Relaxed crystal structures

GaCrF6 (R-3), relaxed in r2SCAN+U:
{"group": "R-3", "cell": {"a": 4.939, "c": 13.193}, "sites": [["Ga", "3a", 0, 0, 0], ["Cr", "3b", 0, 0, 0.5], ["F", "18f", 0.0023, 0.3776, 0.7494]]}

NiCrF6 (R-3), relaxed in r2SCAN+U:
{"group": "R-3", "cell": {"a": 4.939, "c": 13.262}, "sites": [["Ni", "3a", 0, 0, 0], ["Cr", "3b", 0, 0, 0.5], ["F", "18f", -0.0176, 0.3633, 0.7534]]}

CrNbF6 (I4/mmm), relaxed in r2SCAN+U:
{"group": "I4/mmm", "cell": {"a": 5.659, "c": 8.589}, "sites": [["Nb", "2a", 0, 0, 0], ["Cr", "2b", 0, 0, 0.5], ["F", "4e", 0, 0, 0.2226], ["F", "8h", 0.2526, 0.2526, 0]]}

FeCrF6 (R-3), relaxed in r2SCAN+U:
{"group": "R-3", "cell": {"a": 4.998, "c": 13.371}, "sites": [["Fe", "3a", 0, 0, 0], ["Cr", "3b", 0, 0, 0.5], ["F", "18f", -0.0035, 0.3759, 0.7506]]}

LiCuCrF6 (C2), relaxed in r2SCAN+U:
{"group": "C2", "cell": {"a": 5.053, "b": 8.387, "c": 4.463, "beta": 94.48}, "sites": [["Cu", "2a", 0, 0, 0], ["Cr", "2b", 0, 0.3326, 0.5], ["Li", "2b", 0, 0.6642, 0.5], ["F", "4c", 0.641, -0.0075, 0.2682], ["F", "4c", 0.1513, 0.1673, 0.261], ["F", "4c", 0.1664, 0.8321, 0.257]]}

LiAgCrF6 (C2), relaxed in r2SCAN+U:
{"group": "C2", "cell": {"a": 5.115, "b": 8.73, "c": 4.807, "beta": 95.05}, "sites": [["Ag", "2a", 0, 0, 0], ["Cr", "2b", 0, 0.3312, 0.5], ["Li", "2b", 0, 0.6596, 0.5], ["F", "4c", 0.621, -0.0126, 0.2827], ["F", "4c", 0.1568, 0.1796, 0.2806], ["F", "4c", 0.1773, 0.8196, 0.2754]]}

CoCrF6 (P-1), relaxed in r2SCAN+U:
{"group": "P-1", "cell": {"a": 4.873, "b": 4.903, "c": 5.255, "alpha": 62.89, "beta": 62.55, "gamma": 60.7}, "sites": [["Co", "1a", 0, 0, 0], ["Cr", "1h", 0.5, 0.5, 0.5], ["F", "2i", 0.1208, 0.3788, 0.7535], ["F", "2i", 0.2462, 0.8736, 0.2571], ["F", "2i", 0.3872, 0.7489, 0.7462]]}
